Relaxed crystal structures

Fe8Co3Ni (P4/mmm), relaxed in r2SCAN:
{"group": "P4/mmm", "cell": {"a": 4.018, "c": 8.536}, "sites": [["Co", "1a", 0, 0, 0], ["Co", "2g", 0, 0, 0.3329], ["Ni", "1c", 0.5, 0.5, 0], ["Fe", "2h", 0.5, 0.5, 0.332], ["Fe", "4i", 0, 0.5, 0.1688], ["Fe", "2e", 0, 0.5, 0.5]]}

Fe8Co3Cu (P4/mmm), relaxed in r2SCAN:
{"group": "P4/mmm", "cell": {"a": 4.033, "c": 8.476}, "sites": [["Co", "1a", 0, 0, 0], ["Co", "2g", 0, 0, 0.3328], ["Cu", "1c", 0.5, 0.5, 0], ["Fe", "2h", 0.5, 0.5, 0.3326], ["Fe", "4i", 0, 0.5, 0.1689], ["Fe", "2e", 0, 0.5, 0.5]]}

Fe8NiPd3 (P4/mmm), relaxed in r2SCAN:
{"group": "P4/mmm", "cell": {"a": 3.66, "c": 11.477}, "sites": [["Pd", "1a", 0, 0, 0], ["Pd", "2g", 0, 0, 0.3317], ["Ni", "1c", 0.5, 0.5, 0], ["Fe", "2h", 0.5, 0.5, 0.3292], ["Fe", "4i", 0, 0.5, 0.1613], ["Fe", "2e", 0, 0.5, 0.5]]}

Fe8NiRh3 (P4/mmm), relaxed in r2SCAN:
{"group": "P4/mmm", "cell": {"a": 4.143, "c": 8.816}, "sites": [["Rh", "1a", 0, 0, 0], ["Rh", "2g", 0, 0, 0.3334], ["Ni", "1c", 0.5, 0.5, 0], ["Fe", "2h", 0.5, 0.5, 0.3316], ["Fe", "4i", 0, 0.5, 0.1686], ["Fe", "2e", 0, 0.5, 0.5]]}

Fe8Co3Au (P4/mmm), relaxed in r2SCAN:
{"group": "P4/mmm", "cell": {"a": 4.051, "c": 8.847}, "sites": [["Co", "1a", 0, 0, 0], ["Co", "2g", 0, 0, 0.3383], ["Au", "1c", 0.5, 0.5, 0], ["Fe", "2h", 0.5, 0.5, 0.3398], ["Fe", "4i", 0, 0.5, 0.1842], ["Fe", "2e", 0, 0.5, 0.5]]}

Fe8NiPd3 (P4/mmm), relaxed in r2SCAN:
{"group": "P4/mmm", "cell": {"a": 3.69, "c": 11.248}, "sites": [["Pd", "1a", 0, 0, 0], ["Ni", "1c", 0.5, 0.5, 0], ["Fe", "4i", 0, 0.5, 0.1632], ["Fe", "2g", 0, 0, 0.3274], ["Fe", "2h", 0.5, 0.5, 0.3277], ["Pd", "2e", 0, 0.5, 0.5]]}

Fe8Co3Ni (P-3m1), relaxed in r2SCAN:
{"group": "P-3m1", "cell": {"a": 8.022, "c": 2.468}, "sites": [["Ni", "1a", 0, 0, 0], ["Co", "3e", 0.5, 0, 0], ["Fe", "2d", "1/3", "2/3", 0.678], ["Fe", "6i", 0.1671, 0.8329, 0.3254]]}

Fe8Co3Pt (I4/mmm), relaxed in r2SCAN:
{"group": "I4/mmm", "cell": {"a": 4.066, "c": 17.38}, "sites": [["Pt", "2a", 0, 0, 0], ["Co", "2b", 0, 0, 0.5], ["Co", "4e", 0, 0, 0.1682], ["Fe", "4e", 0, 0, 0.3318], ["Fe", "8g", 0, 0.5, 0.089], ["Fe", "4d", 0, 0.5, 0.25]]}

Fe8Co3Ga (P4/mmm), relaxed in r2SCAN:
{"group": "P4/mmm", "cell": {"a": 4.062, "c": 8.536}, "sites": [["Co", "1a", 0, 0, 0], ["Co", "2g", 0, 0, 0.3343], ["Ga", "1c", 0.5, 0.5, 0], ["Fe", "2h", 0.5, 0.5, 0.3322], ["Fe", "4i", 0, 0.5, 0.1734], ["Fe", "2e", 0, 0.5, 0.5]]}

MnFe8Rh3 (Pmmm), relaxed in r2SCAN:
{"group": "Pmmm", "cell": {"a": 4.158, "b": 4.195, "c": 8.805}, "sites": [["Rh", "1a", 0, 0, 0], ["Rh", "2q", 0, 0, 0.3307], ["Fe", "1f", 0.5, 0.5, 0], ["Fe", "2t", 0.5, 0.5, 0.3239], ["Fe", "2r", 0, 0.5, 0.1649], ["Fe", "2s", 0.5, 0, 0.1665], ["Fe", "1g", 0, 0.5, 0.5], ["Mn", "1d", 0.5, 0, 0.5]]}

Fe8Co3Au (P4/mmm), relaxed in r2SCAN:
{"group": "P4/mmm", "cell": {"a": 2.839, "c": 18.025}, "sites": [["Au", "1a", 0, 0, 0], ["Fe", "2h", 0.5, 0.5, 0.105], ["Co", "2g", 0, 0, 0.1818], ["Fe", "2h", 0.5, 0.5, 0.2615], ["Fe", "2g", 0, 0, 0.3413], ["Fe", "2h", 0.5, 0.5, 0.4221], ["Co", "1b", 0, 0, 0.5]]}

Fe8Co3Au (P4/nmm), relaxed in r2SCAN:
{"group": "P4/nmm", "origin": 2, "cell": {"a": 2.841, "c": 35.873}, "sites": [["Au", "2c", 0.25, 0.25, 0.0308], ["Fe", "2c", 0.25, 0.25, 0.9175], ["Co", "2c", 0.25, 0.25, 0.1211], ["Fe", "2c", 0.25, 0.25, 0.8388], ["Fe", "2c", 0.25, 0.25, 0.2013], ["Fe", "2c", 0.25, 0.25, 0.7582], ["Co", "2c", 0.25, 0.25, 0.281], ["Fe", "2c", 0.25, 0.25, 0.68], ["Fe", "2c", 0.25, 0.25, 0.3607], ["Fe", "2c", 0.25, 0.25, 0.5989], ["Co", "2c", 0.25, 0.25, 0.4405], ["Fe", "2c", 0.25, 0.25, 0.5208]]}
